Relaxed structures from a DFT study of these cases:
- a 2-atom Ir cluster on monolayer 1T-PtSe2
- a single Ir adatom on monolayer 1T-PtSe2
- a 3-atom Ir cluster on monolayer 1T-PtSe2
- a 4-atom Ir cluster on monolayer 1T-PtSe2
- a 5-atom Ir cluster on monolayer 1T-PtSe2
- a 6-atom Ir cluster on monolayer 1T-PtSe2

They can include metastable forms and reference structures, such as a clean host or a free molecule. Learned potentials proposed many of the starting structures, and made any amorphous part.

A slab (IrPt16Se32, net moment 1 μB), relaxed in r2SCAN+rVV10:
49
Lattice="14.7368 0 0 7.3684 12.7624 0 0 0 21.2" pbc="T T F"
Se 7.374 2.315 1.736
Se 5.519 5.365 1.917
Se 9.215 5.423 1.874
Se 3.704 2.086 2.012
Se 11.056 2.105 1.976
Se 14.745 2.123 2.016
Se 12.911 5.315 1.993
Se 16.573 5.305 2.008
Se 18.4 8.542 2.008
Se 7.362 8.573 1.966
Se 11.073 8.555 2.001
Se 9.232 11.72 2.039
Se 20.242 11.728 2.034
Se 14.732 8.512 2.095
Se 12.907 11.64 2.056
Se 16.557 11.655 2.051
Pt 7.373 0.228 3.083
Pt 5.565 3.225 3.242
Pt 9.202 3.26 3.201
Pt 7.365 6.425 3.242
Pt 0.002 0.005 3.348
Pt 1.862 3.174 3.333
Pt 12.889 3.184 3.319
Pt 3.693 6.379 3.3
Pt 11.048 6.391 3.281
Pt 9.212 9.586 3.329
Pt 20.25 9.597 3.328
Pt 14.739 6.356 3.36
Pt 12.896 9.541 3.438
Pt 16.555 9.564 3.436
Pt 11.08 12.734 3.386
Pt 18.396 12.755 3.355
Se 7.386 4.302 4.544
Se 9.12 1.11 4.596
Se 3.731 4.247 4.62
Se 11.016 4.261 4.592
Se 9.198 7.44 4.607
Se 5.535 7.451 4.617
Se 5.609 1.032 4.683
Se 1.853 1.062 4.681
Se 12.883 1.071 4.663
Se 14.741 4.22 4.659
Se 12.857 7.364 4.689
Se 16.616 7.374 4.689
Se 7.363 10.634 4.667
Se 11.039 10.619 4.716
Se 18.414 10.643 4.705
Se 14.7 10.103 5.137
Ir 14.766 12.339 5.575

A slab (IrPt16Se32, net moment 1.5 μB), relaxed in r2SCAN+rVV10:
49
Lattice="14.7368 0 0 7.3684 12.7624 0 0 0 21.2" pbc="T T F"
Se 3.69 2.139 1.999
Se 7.363 2.139 1.998
Se 11.053 2.127 2.004
Se 14.736 2.128 2.004
Se 9.21 5.318 2.003
Se 12.895 5.317 2.004
Se 16.579 5.318 2.005
Se 5.524 5.402 1.956
Se 7.293 8.465 1.952
Se 11.041 8.508 1.998
Se 14.75 8.507 1.999
Se 18.493 8.465 1.956
Se 9.205 11.689 1.998
Se 12.895 11.699 1.979
Se 16.587 11.688 1.998
Se 20.263 11.698 2.003
Pt 3.682 0.001 3.315
Pt 7.371 0.001 3.313
Pt 1.845 3.191 3.328
Pt 5.526 3.215 3.313
Pt 9.208 3.192 3.327
Pt 12.895 3.191 3.33
Pt 3.689 6.384 3.325
Pt 7.362 6.385 3.321
Pt 11.05 6.383 3.326
Pt 14.739 6.383 3.328
Pt 5.526 9.565 3.321
Pt 9.19 9.56 3.31
Pt 12.895 9.569 3.315
Pt 16.6 9.56 3.313
Pt 7.369 12.759 3.326
Pt 18.421 12.76 3.327
Se 3.695 4.256 4.644
Se 7.358 4.258 4.643
Se 9.202 7.453 4.641
Se 16.586 7.453 4.644
Se 7.371 10.624 4.641
Se 18.419 10.625 4.643
Se 5.527 0.903 4.731
Se 1.843 1.062 4.651
Se 9.209 1.063 4.651
Se 12.895 1.062 4.654
Se 11.051 4.255 4.654
Se 14.738 4.255 4.655
Se 5.527 7.445 4.661
Se 12.894 7.447 4.651
Se 11.193 10.716 4.733
Se 14.599 10.716 4.731
Ir 12.896 11.7 6.133

A slab (IrPt16Se32, net moment 1 μB), relaxed in r2SCAN+rVV10:
49
Lattice="14.7368 0 0 7.3684 12.7624 0 0 0 21.2" pbc="T T F"
Se 11.065 8.693 1.723
Se 9.197 11.748 1.916
Se 12.901 11.802 1.864
Se 3.667 2.205 1.968
Se 7.383 2.176 1.997
Se 14.712 2.162 2.021
Se 5.543 5.344 2.042
Se 16.554 5.342 2.049
Se 7.391 8.462 2.006
Se 14.745 8.48 1.977
Se 18.434 8.498 2.015
Se 16.598 11.696 1.989
Se 20.261 11.689 2.007
Se 11.047 2.133 2.097
Se 9.228 5.257 2.062
Se 12.875 5.272 2.061
Pt 11.061 6.608 3.083
Pt 3.681 0.046 3.232
Pt 9.257 9.605 3.226
Pt 12.89 9.642 3.193
Pt 7.363 0.009 3.275
Pt 5.524 3.208 3.328
Pt 16.561 3.213 3.347
Pt 5.55 9.554 3.327
Pt 16.577 9.565 3.313
Pt 7.377 12.76 3.305
Pt 9.206 3.154 3.435
Pt 12.864 3.182 3.448
Pt 7.399 6.354 3.386
Pt 14.71 6.375 3.367
Pt 18.421 6.387 3.357
Pt 18.424 12.736 3.358
Se 11.075 10.685 4.531
Se 1.855 1.06 4.621
Se 5.513 1.059 4.598
Se 12.8 7.507 4.598
Se 7.424 10.616 4.614
Se 14.703 10.641 4.584
Se 9.171 0.977 4.686
Se 12.926 0.994 4.693
Se 7.354 4.238 4.714
Se 3.681 4.252 4.675
Se 14.726 4.264 4.718
Se 5.539 7.446 4.679
Se 9.294 7.428 4.676
Se 16.566 7.459 4.67
Se 18.429 10.6 4.654
Se 11.003 3.713 5.143
Ir 11.091 5.954 5.563

A slab (IrPt16Se32, net moment 1.5 μB), relaxed in PBEsol:
49
Lattice="14.8016 0 0 7.4008 12.8186 0 0 0 21.2933" pbc="T T F"
Se 11.099 2.135 2.047
Se 14.804 2.135 2.047
Se 3.709 2.16 2.038
Se 7.392 2.16 2.038
Se 12.952 5.343 2.047
Se 5.551 5.43 2.016
Se 7.323 8.501 2.016
Se 11.076 8.542 2.038
Se 14.826 8.541 2.038
Se 18.58 8.501 2.016
Se 9.235 11.731 2.038
Se 12.951 11.75 1.987
Se 16.668 11.732 2.038
Se 9.246 5.344 2.056
Se 16.657 5.344 2.055
Se 20.352 11.744 2.056
Pt 3.7 0 3.303
Pt 7.401 0 3.302
Pt 1.854 3.206 3.344
Pt 5.551 3.228 3.334
Pt 9.248 3.206 3.344
Pt 12.951 3.204 3.339
Pt 11.098 6.412 3.343
Pt 14.805 6.412 3.343
Pt 9.231 9.602 3.335
Pt 12.951 9.613 3.303
Pt 16.672 9.602 3.334
Pt 7.402 12.815 3.343
Pt 18.501 12.815 3.344
Pt 3.706 6.412 3.355
Pt 7.396 6.412 3.355
Pt 5.551 9.608 3.355
Se 1.859 1.063 4.627
Se 9.241 1.062 4.627
Se 12.952 1.07 4.637
Se 3.711 4.271 4.637
Se 7.39 4.271 4.637
Se 11.103 4.272 4.637
Se 14.8 4.272 4.637
Se 9.248 7.488 4.638
Se 12.952 7.488 4.627
Se 16.655 7.488 4.637
Se 7.408 10.675 4.637
Se 18.495 10.674 4.637
Se 5.551 0.883 4.697
Se 5.551 7.477 4.667
Se 11.263 10.775 4.699
Se 14.641 10.775 4.697
Ir 12.952 11.751 6.099

A slab (IrPt16Se32, net moment 1 μB), relaxed in rev-vdW-DF2:
49
Lattice="14.8747 0 0 7.4374 12.8819 0 0 0 21.3984" pbc="T T F"
Se 3.725 2.149 2.032
Se 7.431 2.149 2.032
Se 11.157 2.148 2.033
Se 14.873 2.147 2.033
Se 9.296 5.368 2.03
Se 13.015 5.366 2.033
Se 16.735 5.368 2.03
Se 5.578 5.49 1.957
Se 7.331 8.526 1.957
Se 18.7 8.526 1.957
Se 11.151 8.592 2.032
Se 14.88 8.593 2.032
Se 9.298 11.802 2.032
Se 13.015 11.809 2.032
Se 16.733 11.801 2.032
Se 20.453 11.808 2.03
Pt 5.578 3.248 3.326
Pt 3.727 6.445 3.348
Pt 7.429 6.445 3.348
Pt 9.273 9.647 3.326
Pt 16.758 9.647 3.326
Pt 5.578 9.652 3.348
Pt 3.719 0 3.368
Pt 7.437 0 3.368
Pt 1.862 3.221 3.356
Pt 9.293 3.221 3.356
Pt 13.015 3.22 3.361
Pt 11.154 6.444 3.357
Pt 14.877 6.443 3.356
Pt 13.015 9.662 3.368
Pt 7.439 12.879 3.357
Pt 18.592 12.879 3.356
Se 1.854 1.077 4.689
Se 9.302 1.077 4.689
Se 13.015 1.07 4.684
Se 3.736 4.296 4.664
Se 7.42 4.296 4.664
Se 11.153 4.295 4.684
Se 14.878 4.296 4.684
Se 5.578 7.514 4.694
Se 9.286 7.528 4.664
Se 13.016 7.509 4.689
Se 16.745 7.528 4.664
Se 7.444 10.718 4.664
Se 18.587 10.719 4.664
Se 5.578 0.897 4.805
Se 11.309 10.823 4.805
Se 14.721 10.823 4.805
Ir 13.015 11.808 6.203

A slab (Ir2Pt16Se32), relaxed in r2SCAN+rVV10:
50
Lattice="14.7368 0 0 7.3684 12.7624 0 0 0 21.2" pbc="T T F"
Se 11.31 8.358 1.75
Se 12.919 5.298 1.947
Se 14.784 8.495 1.943
Se 3.688 2.112 2.003
Se 7.369 2.131 2.005
Se 11.042 2.124 2.015
Se 14.75 2.094 2.003
Se 5.538 5.324 2.009
Se 9.203 5.347 2.004
Se 16.616 5.294 1.971
Se 18.447 8.514 2.007
Se 7.337 8.554 2.039
Se 9.15 11.691 2.041
Se 12.874 11.691 1.988
Se 16.581 11.709 2.013
Se 20.261 11.701 2.087
Pt 9.372 9.472 3.064
Pt 1.852 3.175 3.32
Pt 5.526 3.191 3.327
Pt 9.203 3.209 3.331
Pt 12.898 3.196 3.307
Pt 3.696 6.382 3.323
Pt 11.116 6.381 3.265
Pt 14.768 6.364 3.266
Pt 12.938 9.518 3.25
Pt 16.579 9.571 3.316
Pt 11.024 12.755 3.336
Pt 14.721 12.761 3.323
Pt 11.034 0.013 3.367
Pt 7.353 6.411 3.354
Pt 20.255 9.594 3.424
Pt 22.084 12.755 3.426
Se 5.514 1.06 4.649
Se 11.061 4.275 4.642
Se 14.748 4.258 4.621
Se 12.939 7.425 4.598
Se 16.576 7.434 4.626
Se 9.222 7.49 4.649
Se 11.027 10.587 4.615
Se 14.718 10.624 4.638
Se 1.852 1.067 4.688
Se 9.178 1.082 4.66
Se 12.857 1.117 4.7
Se 3.683 4.254 4.65
Se 7.361 4.264 4.659
Se 5.516 7.438 4.692
Se 18.36 10.645 4.699
Se 6.989 10.855 5.017
Ir 8.97 9.707 5.691
Ir 8.667 9.963 7.885

A slab (Ir2Pt16Se32, net moment 2 μB), relaxed in r2SCAN+rVV10:
50
Lattice="14.7368 0 0 7.3684 12.7624 0 0 0 21.2" pbc="T T F"
Se 7.369 2.401 1.729
Se 5.506 5.405 1.912
Se 9.23 5.404 1.912
Se 3.696 2.094 1.998
Se 11.042 2.094 1.997
Se 14.737 2.118 2.018
Se 12.906 5.311 2.022
Se 16.568 5.311 2.022
Se 11.069 8.538 2.015
Se 18.404 8.537 2.016
Se 7.368 8.567 1.963
Se 12.897 11.633 2.038
Se 16.577 11.633 2.037
Se 9.218 11.714 2.024
Se 20.256 11.713 2.025
Se 14.737 8.491 2.102
Pt 7.369 0.21 3.025
Pt 5.551 3.249 3.226
Pt 9.186 3.249 3.227
Pt 0 0.001 3.349
Pt 1.856 3.173 3.331
Pt 12.881 3.173 3.331
Pt 3.688 6.385 3.318
Pt 7.368 6.423 3.25
Pt 11.049 6.385 3.316
Pt 9.21 9.585 3.328
Pt 20.263 9.584 3.329
Pt 14.737 6.345 3.387
Pt 12.876 9.532 3.443
Pt 16.597 9.533 3.443
Pt 11.073 12.737 3.359
Pt 18.4 12.737 3.359
Se 5.608 1.083 4.618
Se 9.127 1.082 4.617
Se 3.722 4.244 4.623
Se 11.016 4.245 4.622
Se 7.369 4.305 4.557
Se 5.542 7.444 4.626
Se 9.195 7.444 4.625
Se 1.856 1.059 4.67
Se 12.88 1.059 4.669
Se 14.737 4.205 4.672
Se 12.865 7.359 4.73
Se 16.608 7.36 4.73
Se 7.368 10.63 4.663
Se 11.036 10.627 4.708
Se 18.437 10.627 4.708
Se 14.736 10.257 4.936
Ir 14.735 12.432 5.635
Ir 14.735 10.556 7.174

A slab (Ir2Pt16Se32), relaxed in r2SCAN+rVV10:
50
Lattice="14.7368 0 0 7.3684 12.7624 0 0 0 21.2" pbc="T T F"
Se 14.826 8.56 1.808
Se 12.806 5.245 1.888
Se 16.706 5.24 1.947
Se 9.107 5.258 1.927
Se 10.945 8.468 1.888
Se 12.892 11.848 1.946
Se 7.357 2.147 1.974
Se 5.537 5.298 1.974
Se 18.453 8.484 2.033
Se 16.574 11.739 2.033
Se 3.651 2.108 2.072
Se 11.078 2.118 2.055
Se 14.745 2.142 2.108
Se 7.373 8.535 2.055
Se 9.228 11.698 2.108
Se 20.281 11.709 2.083
Pt 14.773 6.374 3.04
Pt 12.907 9.607 3.039
Pt 10.95 6.322 3.235
Pt 7.356 0.037 3.349
Pt 5.522 3.188 3.328
Pt 9.185 3.177 3.314
Pt 3.709 6.352 3.35
Pt 7.344 6.366 3.314
Pt 16.573 9.568 3.304
Pt 0.011 0.006 3.424
Pt 3.707 0.013 3.412
Pt 11.054 0.006 3.386
Pt 1.865 3.203 3.412
Pt 12.876 3.219 3.386
Pt 9.226 9.541 3.386
Pt 5.532 9.57 3.386
Se 12.826 7.405 4.363
Se 7.356 4.247 4.638
Se 11 4.266 4.649
Se 9.195 7.393 4.65
Se 5.543 1.093 4.701
Se 9.199 1.075 4.69
Se 12.893 1.087 4.731
Se 3.718 4.254 4.702
Se 14.737 4.447 4.656
Se 5.53 7.429 4.691
Se 16.565 7.46 4.678
Se 11.221 10.539 4.656
Se 7.388 10.622 4.731
Se 14.742 10.616 4.677
Se 18.398 10.623 4.687
Se 1.85 1.068 4.763
Ir 14.556 6.906 5.804
Ir 13.256 9.155 5.803

A slab (Ir2Pt16Se32, net moment 4 μB), relaxed in r2SCAN+rVV10:
50
Lattice="14.7368 0 0 7.3684 12.7624 0 0 0 21.2" pbc="T T F"
Se 3.68 2.124 2.016
Se 7.362 2.143 1.985
Se 11.058 2.142 1.986
Se 14.741 2.124 2.016
Se 5.537 5.305 1.985
Se 9.212 5.319 1.968
Se 12.885 5.305 1.986
Se 16.579 5.337 2.026
Se 7.384 8.506 1.987
Se 11.037 8.507 1.987
Se 14.694 8.484 1.964
Se 18.463 8.484 1.964
Se 9.21 11.704 2.016
Se 12.912 11.689 2.027
Se 16.579 11.747 1.964
Se 20.246 11.689 2.027
Pt 16.578 9.571 3.199
Pt 7.386 0.017 3.333
Pt 11.034 0.016 3.334
Pt 5.528 3.192 3.327
Pt 9.21 3.198 3.305
Pt 12.892 3.191 3.327
Pt 16.579 3.196 3.342
Pt 3.707 6.388 3.333
Pt 7.375 6.377 3.305
Pt 11.048 6.378 3.306
Pt 14.715 6.388 3.334
Pt 5.53 9.548 3.334
Pt 12.89 9.549 3.334
Pt 9.21 9.569 3.328
Pt 11.057 12.76 3.342
Pt 22.1 12.759 3.342
Se 7.376 4.258 4.639
Se 11.044 4.259 4.639
Se 9.211 7.435 4.639
Se 1.842 1.063 4.662
Se 5.536 1.067 4.661
Se 9.211 1.091 4.657
Se 12.884 1.066 4.661
Se 3.692 4.261 4.66
Se 14.729 4.261 4.661
Se 5.55 7.431 4.657
Se 12.873 7.432 4.658
Se 16.58 7.462 4.695
Se 7.365 10.625 4.661
Se 11.055 10.625 4.661
Se 14.753 10.628 4.695
Se 18.405 10.626 4.694
Ir 16.583 9.574 5.968
Ir 16.593 9.579 8.25

A slab (Ir2Pt16Se32, net moment 2 μB), relaxed in r2SCAN+rVV10:
50
Lattice="14.7368 0 0 7.3684 12.7624 0 0 0 21.2" pbc="T T F"
Se 11.268 8.386 1.777
Se 12.936 5.28 1.942
Se 14.797 8.486 1.934
Se 3.688 2.119 2.01
Se 7.368 2.13 2.004
Se 11.05 2.118 2.015
Se 14.75 2.098 2.013
Se 5.535 5.317 2.009
Se 9.199 5.339 1.994
Se 16.619 5.292 1.975
Se 7.323 8.541 2.025
Se 18.452 8.509 2.01
Se 9.161 11.721 2.024
Se 12.875 11.701 1.989
Se 16.588 11.707 2.013
Se 20.27 11.694 2.093
Pt 9.334 9.502 3.075
Pt 11.11 6.381 3.247
Pt 12.932 9.525 3.241
Pt 3.663 0.001 3.342
Pt 1.851 3.177 3.33
Pt 5.528 3.19 3.332
Pt 9.207 3.205 3.324
Pt 12.9 3.191 3.319
Pt 3.698 6.378 3.328
Pt 7.355 6.401 3.345
Pt 14.768 6.363 3.269
Pt 16.583 9.567 3.315
Pt 14.726 12.76 3.321
Pt 11.039 0.009 3.371
Pt 20.26 9.589 3.433
Pt 22.09 12.75 3.434
Se 11.056 4.286 4.631
Se 14.746 4.261 4.631
Se 12.932 7.427 4.588
Se 16.577 7.434 4.628
Se 9.226 7.515 4.61
Se 11.01 10.579 4.598
Se 14.716 10.618 4.627
Se 1.855 1.07 4.696
Se 5.524 1.058 4.655
Se 9.182 1.081 4.659
Se 12.865 1.112 4.7
Se 3.686 4.252 4.658
Se 7.37 4.26 4.656
Se 5.522 7.43 4.695
Se 18.362 10.638 4.7
Se 6.977 10.854 5.044
Ir 8.944 9.73 5.719
Ir 8.588 10.019 7.966

A slab (Ir2Pt16Se32), relaxed in r2SCAN+rVV10:
50
Lattice="14.7368 0 0 7.3684 12.7624 0 0 0 21.2" pbc="T T F"
Se 16.703 5.229 1.785
Se 12.879 11.85 1.785
Se 3.672 2.12 1.925
Se 7.396 2.141 1.884
Se 5.553 5.335 1.884
Se 14.751 8.517 1.939
Se 11.11 2.147 2.015
Se 14.728 2.162 2.035
Se 9.264 5.349 1.975
Se 7.415 8.547 2.015
Se 18.445 8.521 1.952
Se 9.236 11.674 2.035
Se 16.602 11.713 1.952
Se 20.294 11.717 2.009
Se 12.835 5.392 2.169
Se 11.087 8.419 2.169
Pt 14.892 6.335 3.142
Pt 12.932 9.729 3.142
Pt 7.361 0.038 3.222
Pt 5.545 3.202 3.203
Pt 3.714 6.356 3.222
Pt 0.022 0.013 3.344
Pt 3.717 0.03 3.285
Pt 11.068 0.009 3.313
Pt 1.885 3.204 3.285
Pt 9.216 3.184 3.273
Pt 7.365 6.389 3.273
Pt 5.542 9.581 3.313
Pt 16.59 9.578 3.288
Pt 12.897 3.219 3.402
Pt 9.236 9.56 3.402
Pt 10.991 6.346 3.565
Se 5.558 1.106 4.565
Se 9.188 1.06 4.598
Se 7.356 4.247 4.562
Se 3.737 4.261 4.564
Se 5.511 7.427 4.598
Se 16.599 7.45 4.608
Se 18.426 10.638 4.626
Se 14.751 10.65 4.608
Se 1.881 1.086 4.65
Se 12.908 1.053 4.674
Se 10.988 4.137 4.731
Se 14.786 4.339 4.69
Se 9.077 7.448 4.731
Se 11.151 10.636 4.69
Se 7.365 10.652 4.674
Ir 14.384 6.83 5.566
Ir 13.108 9.042 5.566
Se 12.087 6.978 5.861

A slab (Ir2Pt16Se32, net moment 1.5 μB), relaxed in PBEsol:
50
Lattice="14.8016 0 0 7.4008 12.8186 0 0 0 21.2933" pbc="T T F"
Se 7.401 2.412 1.766
Se 3.716 2.101 2.047
Se 11.086 2.101 2.047
Se 5.533 5.432 1.953
Se 9.269 5.432 1.953
Se 7.401 8.603 1.999
Se 14.802 2.13 2.065
Se 12.965 5.335 2.07
Se 16.639 5.335 2.07
Se 11.114 8.569 2.054
Se 18.49 8.569 2.054
Se 12.948 11.678 2.078
Se 16.655 11.678 2.078
Se 9.255 11.767 2.064
Se 20.348 11.766 2.064
Se 14.802 8.541 2.159
Pt 7.401 0.222 3.01
Pt 5.582 3.267 3.238
Pt 9.219 3.267 3.238
Pt 1.866 3.187 3.348
Pt 12.936 3.187 3.348
Pt 3.703 6.414 3.333
Pt 11.098 6.413 3.333
Pt 7.401 6.45 3.261
Pt 9.253 9.628 3.337
Pt 20.35 9.628 3.337
Pt 0 0.001 3.362
Pt 14.802 6.378 3.405
Pt 11.123 12.787 3.375
Pt 18.481 12.786 3.375
Pt 12.932 9.582 3.47
Pt 16.671 9.582 3.47
Se 7.401 4.329 4.545
Se 5.648 1.073 4.604
Se 9.154 1.073 4.604
Se 3.742 4.263 4.606
Se 11.059 4.263 4.606
Se 5.568 7.48 4.606
Se 9.233 7.48 4.606
Se 7.401 10.675 4.641
Se 1.865 1.061 4.654
Se 12.936 1.061 4.654
Se 14.802 4.225 4.657
Se 12.919 7.395 4.714
Se 16.684 7.395 4.715
Se 11.077 10.675 4.696
Se 18.526 10.674 4.696
Se 14.802 10.297 4.967
Ir 14.802 12.509 5.615
Ir 14.801 10.709 7.197

A slab (Ir2Pt16Se32, net moment 1.2 μB), relaxed in rev-vdW-DF2:
50
Lattice="14.8747 0 0 7.4374 12.8819 0 0 0 21.3984" pbc="T T F"
Se 7.437 2.414 1.726
Se 5.558 5.437 1.929
Se 9.316 5.437 1.929
Se 3.734 2.11 2.024
Se 11.141 2.11 2.024
Se 14.875 2.147 2.043
Se 13.031 5.368 2.048
Se 16.718 5.368 2.049
Se 7.437 8.645 1.966
Se 11.15 8.594 2.012
Se 18.6 8.594 2.012
Se 9.308 11.828 2.045
Se 20.442 11.828 2.045
Se 13.031 11.752 2.095
Se 16.718 11.752 2.095
Se 14.875 8.625 2.168
Pt 7.437 0.252 3.049
Pt 5.619 3.274 3.239
Pt 9.256 3.274 3.239
Pt 3.727 6.438 3.339
Pt 11.148 6.438 3.339
Pt 7.437 6.48 3.257
Pt 9.299 9.675 3.343
Pt 20.45 9.675 3.343
Pt 14.875 0.005 3.371
Pt 1.874 3.207 3.357
Pt 13.001 3.207 3.356
Pt 14.875 6.426 3.413
Pt 11.178 12.854 3.399
Pt 18.572 12.854 3.399
Pt 12.995 9.654 3.491
Pt 16.755 9.654 3.491
Se 3.768 4.275 4.646
Se 7.437 4.346 4.579
Se 11.107 4.275 4.646
Se 5.602 7.515 4.636
Se 9.272 7.515 4.636
Se 1.868 1.072 4.698
Se 5.65 1.081 4.708
Se 9.226 1.081 4.708
Se 13.006 1.071 4.698
Se 14.875 4.255 4.693
Se 12.97 7.445 4.741
Se 16.779 7.444 4.741
Se 7.437 10.73 4.681
Se 11.114 10.731 4.743
Se 18.635 10.731 4.744
Se 14.875 10.223 5.184
Ir 14.875 12.562 5.65
Ir 14.876 10.987 7.406

A slab (Ir2Pt16Se32, net moment 1.5 μB), relaxed in PBEsol:
50
Lattice="14.8016 0 0 7.4008 12.8186 0 0 0 21.2933" pbc="T T F"
Se 11.331 8.414 1.764
Se 14.812 2.129 2.038
Se 13.005 5.29 1.954
Se 16.701 5.313 1.985
Se 9.232 5.37 2.041
Se 14.873 8.527 1.956
Se 18.517 8.543 2.04
Se 12.919 11.751 2.04
Se 3.713 2.123 2.057
Se 7.403 2.135 2.06
Se 11.097 2.12 2.07
Se 5.569 5.337 2.058
Se 7.338 8.584 2.083
Se 9.185 11.784 2.083
Se 16.663 11.762 2.071
Se 20.378 11.736 2.185
Pt 9.438 9.507 3.01
Pt 11.169 6.412 3.238
Pt 14.838 6.389 3.249
Pt 12.984 9.554 3.241
Pt 1.862 3.197 3.329
Pt 9.248 3.224 3.342
Pt 12.957 3.208 3.329
Pt 3.713 6.404 3.328
Pt 16.652 9.608 3.331
Pt 14.784 12.811 3.344
Pt 11.088 0.008 3.407
Pt 5.555 3.201 3.353
Pt 7.385 6.441 3.371
Pt 11.065 12.816 3.367
Pt 14.804 0.025 3.476
Pt 20.332 9.601 3.477
Se 13.001 7.448 4.544
Se 5.54 1.058 4.645
Se 3.698 4.275 4.632
Se 7.404 4.285 4.645
Se 11.112 4.316 4.605
Se 14.816 4.291 4.598
Se 16.645 7.456 4.599
Se 9.289 7.559 4.611
Se 11.043 10.604 4.607
Se 14.77 10.652 4.608
Se 1.872 1.103 4.691
Se 9.216 1.09 4.65
Se 12.913 1.137 4.706
Se 5.53 7.443 4.694
Se 18.424 10.682 4.708
Se 6.975 10.922 5.11
Ir 8.969 9.767 5.599
Ir 7.57 10.543 7.322

A slab (Ir2Pt16Se32), relaxed in rev-vdW-DF2:
50
Lattice="14.8747 0 0 7.4374 12.8819 0 0 0 21.3984" pbc="T T F"
Se 11.417 8.436 1.767
Se 3.72 2.131 2.034
Se 7.436 2.148 2.036
Se 11.146 2.144 2.048
Se 14.882 2.12 2.035
Se 13.044 5.335 1.973
Se 16.777 5.343 1.989
Se 5.592 5.374 2.035
Se 9.289 5.398 2.03
Se 14.92 8.578 1.971
Se 18.62 8.594 2.033
Se 12.986 11.801 2.026
Se 16.732 11.819 2.046
Se 7.412 8.642 2.074
Se 9.236 11.803 2.073
Se 20.453 11.809 2.121
Pt 9.47 9.561 3.085
Pt 1.866 3.208 3.349
Pt 13.016 3.223 3.349
Pt 11.226 6.441 3.284
Pt 14.908 6.422 3.287
Pt 13.051 9.601 3.281
Pt 16.733 9.659 3.347
Pt 11.135 0.012 3.401
Pt 5.577 3.221 3.357
Pt 9.288 3.24 3.36
Pt 3.733 6.441 3.35
Pt 7.425 6.476 3.379
Pt 11.119 12.875 3.378
Pt 14.854 12.88 3.359
Pt 20.449 9.682 3.459
Pt 22.292 12.874 3.46
Se 13.064 7.488 4.626
Se 1.865 1.088 4.723
Se 5.562 1.073 4.685
Se 9.26 1.094 4.693
Se 12.979 1.123 4.732
Se 3.717 4.294 4.681
Se 7.43 4.308 4.687
Se 11.157 4.323 4.674
Se 14.887 4.303 4.653
Se 5.568 7.503 4.723
Se 16.732 7.5 4.652
Se 9.323 7.561 4.678
Se 11.133 10.688 4.672
Se 14.85 10.719 4.672
Se 18.532 10.742 4.732
Se 7.066 10.948 5.062
Ir 9.074 9.797 5.743
Ir 8.649 10.079 7.906

A slab (Ir3Pt16Se32, net moment 1 μB), relaxed in r2SCAN+rVV10:
51
Lattice="14.7368 0 0 7.3684 12.7624 0 0 0 21.2" pbc="T T F"
Se 16.355 5.211 1.741
Se 14.645 2.079 1.84
Se 3.696 2.109 1.939
Se 11.043 2.082 1.935
Se 9.232 11.723 1.945
Se 5.507 5.306 1.972
Se 9.23 5.292 2.045
Se 12.89 5.342 1.995
Se 7.366 8.578 2.013
Se 12.921 11.674 2.038
Se 20.228 11.695 1.959
Se 7.373 2.14 2.07
Se 11.07 8.484 2.065
Se 14.794 8.499 2.074
Se 18.485 8.539 2.075
Se 16.564 11.662 2.062
Pt 18.237 6.255 3.062
Pt 14.726 0.013 3.244
Pt 16.494 3.143 3.178
Pt 12.864 3.174 3.247
Pt 3.69 0.002 3.306
Pt 11.045 0.002 3.321
Pt 5.493 3.192 3.327
Pt 14.743 6.321 3.311
Pt 7.344 6.411 3.309
Pt 9.229 9.614 3.332
Pt 9.225 3.173 3.37
Pt 11.079 6.357 3.397
Pt 12.926 9.555 3.377
Pt 16.632 9.564 3.424
Pt 5.572 9.65 3.414
Pt 14.741 12.755 3.377
Se 3.562 4.245 4.536
Se 1.817 1.08 4.571
Se 12.902 1.077 4.589
Se 14.717 4.181 4.572
Se 5.505 1.068 4.668
Se 9.227 1.059 4.689
Se 11.082 4.208 4.676
Se 7.248 4.322 4.73
Se 12.943 7.417 4.705
Se 16.694 7.373 4.723
Se 9.164 7.494 4.689
Se 14.752 10.628 4.717
Se 7.442 10.743 4.674
Se 11.07 10.655 4.664
Se 18.449 10.681 4.721
Se 5.881 7.708 4.941
Ir 4.15 6.353 5.611
Ir 7.592 7.337 6.469
Ir 6.184 5.368 6.596

A slab (Ir3Pt16Se32, net moment 3 μB), relaxed in r2SCAN+rVV10:
51
Lattice="14.7368 0 0 7.3684 12.7624 0 0 0 21.2" pbc="T T F"
Se 14.791 8.539 1.849
Se 16.722 5.214 1.916
Se 12.877 11.88 1.91
Se 3.679 2.125 2.012
Se 11.064 2.115 2.043
Se 7.387 2.168 1.956
Se 5.569 5.315 1.958
Se 9.176 5.299 1.98
Se 12.829 5.284 1.954
Se 7.363 8.524 2.043
Se 10.991 8.466 1.954
Se 18.419 8.479 2.041
Se 16.553 11.712 2.039
Se 14.739 2.132 2.07
Se 9.216 11.697 2.069
Se 20.259 11.696 2.061
Pt 14.77 6.378 3.085
Pt 12.907 9.605 3.081
Pt 7.344 0.06 3.319
Pt 5.54 3.199 3.298
Pt 9.207 3.192 3.327
Pt 3.722 6.33 3.322
Pt 7.367 6.377 3.328
Pt 11.017 6.36 3.325
Pt 16.548 9.554 3.337
Pt 3.697 0.033 3.363
Pt 1.876 3.185 3.365
Pt 12.878 3.206 3.373
Pt 9.216 9.55 3.372
Pt 20.251 9.562 3.374
Pt 7.366 12.761 3.39
Pt 18.406 12.757 3.373
Se 12.934 7.462 4.543
Se 7.365 4.252 4.642
Se 14.648 10.659 4.646
Se 1.841 1.062 4.724
Se 5.532 1.107 4.664
Se 9.191 1.077 4.679
Se 12.881 1.067 4.703
Se 3.724 4.236 4.666
Se 11.033 4.26 4.681
Se 14.749 4.305 4.702
Se 5.528 7.422 4.681
Se 9.207 7.425 4.68
Se 16.554 7.356 4.651
Se 7.366 10.622 4.703
Se 11.107 10.618 4.696
Se 18.383 10.614 4.688
Ir 14.662 6.493 5.883
Ir 12.961 9.443 5.876
Ir 13.998 8.08 7.5
